Relaxed structures: Fm-3m Rb2Se(110) on P-4m2 AlInP2(112) [zincblende (110)]

3 cells of Rb2Se(110) on 3 of AlInP2(112), with [1-1-2] along [20-1]; the film is strained by +0.4% and +0.1% in the plane and −0.1% along its normal. The learned potential PET-MAD placed the film on the substrate, for up to three pairs of terminations. DFT then relaxed up to 6 Å on each side of the interface, with the rest of the substrate held and the rest of the film rigid, and the same atoms of each slab alone.

The interface (27 Al, 27 In, 54 P, 42 Rb and 21 Se atoms), relaxed in r2SCAN+rVV10:
171
Lattice="5.6563 8.0216 0 -11.3126 8.0216 0 0 0 50.4" pbc="T T F"
P -7.132 5.844 7.23
P -1.476 5.844 7.23
P -7.132 13.866 7.23
P -1.676 2.04 7.392
P -7.332 10.062 7.392
P -1.676 10.062 7.392
In -6.048 7.989 7.909
In -0.392 7.989 7.909
In 5.264 7.989 7.909
Al -0.423 3.911 7.955
Al -6.079 11.933 7.955
Al -0.423 11.933 7.955
P -4.262 3.85 9.431
P 1.394 3.851 9.431
In -2.831 5.938 9.405
In 2.826 5.938 9.405
P -4.262 11.872 9.431
In -2.831 13.959 9.405
Al -8.498 9.967 9.453
Al -2.841 9.967 9.453
Al 2.815 9.967 9.453
P -9.89 8.043 9.623
P -4.234 8.043 9.623
P 1.422 8.043 9.623
P -1.431 1.855 11.406
P -7.088 9.877 11.406
P -1.431 9.877 11.406
In -0.025 3.963 11.548
Al -5.672 7.956 11.539
Al -0.015 7.956 11.539
In -5.681 11.985 11.548
In -0.025 11.985 11.548
Al -5.671 15.978 11.539
P -7.113 6.053 11.576
P -1.456 6.053 11.576
P 4.2 6.053 11.576
P -9.899 7.875 13.43
P -4.242 7.875 13.43
P 1.414 7.875 13.43
Al -2.828 5.96 13.52
Al 2.828 5.96 13.52
In -8.485 9.971 13.52
In -2.828 9.971 13.52
In 2.828 9.971 13.52
Al -2.828 13.982 13.52
P -4.242 4.045 13.61
P 1.414 4.045 13.61
P -4.242 12.067 13.61
P -7.07 5.881 15.436
P -1.414 5.881 15.436
P -7.07 13.903 15.436
Al 0 3.966 15.526
In -5.656 7.977 15.526
In 0 7.977 15.526
Al -5.656 11.988 15.526
Al 0 11.988 15.526
In -5.656 15.999 15.526
P -1.414 2.051 15.616
P -7.07 10.073 15.616
P -1.414 10.073 15.616
P -4.242 3.887 17.441
P 1.414 3.887 17.441
P -4.242 11.908 17.441
In -2.828 5.983 17.531
In 2.828 5.983 17.531
Al -8.485 9.993 17.531
Al -2.828 9.994 17.531
Al 2.828 9.993 17.531
In -2.828 14.004 17.531
P -9.899 8.079 17.621
P -4.242 8.079 17.621
P 1.414 8.079 17.621
Al -5.724 8.038 19.435
P -1.416 1.892 19.478
Al 0.028 7.992 19.535
P -7.169 9.931 19.509
P -1.433 9.879 19.466
In 0.004 11.949 19.55
In -5.709 11.996 19.469
In 0.071 3.952 19.628
P -1.36 6.045 19.572
P -7.043 6.066 19.581
Al -5.659 16.027 19.572
P 4.212 6.086 19.678
P -4.169 7.91 21.212
Al -2.919 5.894 21.355
Al -8.483 6.026 21.466
P -9.929 7.902 21.537
P 1.469 7.945 21.485
P -4.188 12.099 21.54
In -2.768 10 21.644
In -2.691 2.018 21.688
P -4.29 3.991 21.661
Al 2.846 5.999 21.683
In -8.573 10.028 21.692
P 1.358 4.141 21.87
Al -6.1 12.047 22.835
In -5.968 7.847 22.855
In -0.518 7.904 23.008
P -7.248 5.82 23.435
P -1.894 5.916 23.392
Al -0.062 12.015 23.62
Al -0.301 4.247 23.747
P 4.146 5.884 23.691
P -6.863 10.026 23.681
P -1.339 2.084 23.822
In -5.584 15.986 23.76
P -1.491 10.062 23.87
Rb -3.911 12.534 25.345
Rb 1.712 8.835 25.636
Se -4.761 4.194 25.78
Se 0.244 5.216 25.999
Rb -8.301 11.578 26.044
Rb -2.8 7.076 26.137
Se -9.9 7.835 26.099
Rb -6.596 7.048 26.291
Rb -0.708 2.201 26.905
Rb -2.243 4.707 28.908
Rb -0.057 11.449 28.88
Rb 1.677 6.013 28.977
Rb -5.957 15.132 28.964
Rb -7.948 8.732 29.064
Se 2.61 9.301 29.119
Se -6.826 11.91 29.097
Se -4.918 6.873 29.161
Rb -4.073 10.072 29.175
Rb -1.176 2.013 31.852
Se -0.234 5.355 31.852
Rb -6.832 6.024 31.852
Rb -3.062 7.361 31.852
Se -9.661 8.029 31.852
Rb 0.709 8.698 31.852
Se -2.119 10.703 31.852
Rb -8.718 11.371 31.852
Rb -4.947 12.708 31.852
Rb -2.119 4.687 34.673
Rb 1.652 6.024 34.673
Se -4.947 6.692 34.673
Rb -7.775 8.698 34.673
Se 2.595 9.366 34.673
Rb -4.004 10.034 34.673
Rb -0.233 11.371 34.673
Se -6.832 12.04 34.673
Rb -5.89 15.382 34.673
Rb -1.176 2.013 37.495
Se -0.234 5.355 37.495
Rb -6.832 6.024 37.495
Rb -3.062 7.361 37.495
Se -9.661 8.029 37.495
Rb 0.709 8.698 37.495
Se -2.119 10.703 37.495
Rb -8.718 11.371 37.495
Rb -4.947 12.708 37.495
Rb -2.143 4.678 40.263
Rb 1.67 6.034 40.269
Rb -7.757 8.708 40.269
Rb -4.029 10.026 40.263
Rb -0.215 11.382 40.269
Rb -5.914 15.374 40.263
Se -4.955 6.693 40.423
Se 2.587 9.367 40.423
Se -6.84 12.041 40.423
Se -0.246 5.356 42.96
Se -9.674 8.03 42.96
Se -2.132 10.704 42.96
Rb -1.081 2.057 43.176
Rb -6.954 5.982 43.162
Rb -2.966 7.404 43.176
Rb 0.588 8.656 43.162
Rb -8.839 11.33 43.162
Rb -4.851 12.752 43.176

The strained slab of Fm-3m Rb2Se(110) alone (42 Rb and 21 Se atoms), relaxed in r2SCAN+rVV10:
63
Lattice="5.6563 8.0216 0 -11.3126 8.0216 0 0 0 30.24" pbc="T T F"
Rb -1.058 2.055 6.619
Rb -6.932 5.981 6.63
Rb -2.944 7.403 6.619
Rb 0.61 8.654 6.63
Rb -8.818 11.328 6.63
Rb -4.829 12.751 6.619
Se -0.225 5.355 6.834
Se -9.653 8.028 6.834
Se -2.111 10.702 6.834
Se -4.933 6.691 9.372
Se 2.609 9.365 9.372
Se -6.819 12.039 9.372
Rb -2.123 4.676 9.529
Rb 1.691 6.031 9.523
Rb -7.736 8.705 9.523
Rb -4.008 10.024 9.529
Rb -0.194 11.379 9.523
Rb -5.894 15.371 9.529
Rb -1.156 2.011 12.297
Se -0.213 5.353 12.297
Rb -6.812 6.021 12.297
Rb -3.041 7.358 12.297
Se -9.64 8.027 12.297
Rb 0.73 8.695 12.297
Se -2.098 10.701 12.297
Rb -8.697 11.369 12.297
Rb -4.927 12.706 12.297
Rb -2.098 4.684 15.119
Rb 1.672 6.021 15.119
Se -4.927 6.69 15.119
Rb -7.755 8.695 15.119
Se 2.615 9.364 15.119
Rb -3.984 10.032 15.119
Rb -0.213 11.369 15.119
Se -6.812 12.038 15.119
Rb -5.869 15.38 15.119
Rb -1.156 2.011 17.941
Se -0.213 5.353 17.941
Rb -6.812 6.021 17.941
Rb -3.041 7.358 17.941
Se -9.64 8.027 17.941
Rb 0.73 8.695 17.941
Se -2.098 10.701 17.941
Rb -8.697 11.369 17.941
Rb -4.927 12.706 17.941
Rb -2.123 4.676 20.708
Rb 1.691 6.032 20.715
Rb -7.736 8.705 20.715
Rb -4.008 10.024 20.708
Rb -0.195 11.379 20.715
Rb -5.894 15.372 20.708
Se -4.934 6.691 20.868
Se 2.607 9.365 20.868
Se -6.82 12.039 20.868
Se -0.226 5.354 23.405
Se -9.653 8.028 23.405
Se -2.111 10.701 23.405
Rb -1.06 2.054 23.621
Rb -6.933 5.98 23.607
Rb -2.946 7.402 23.621
Rb 0.608 8.654 23.607
Rb -8.819 11.328 23.607
Rb -4.831 12.75 23.621
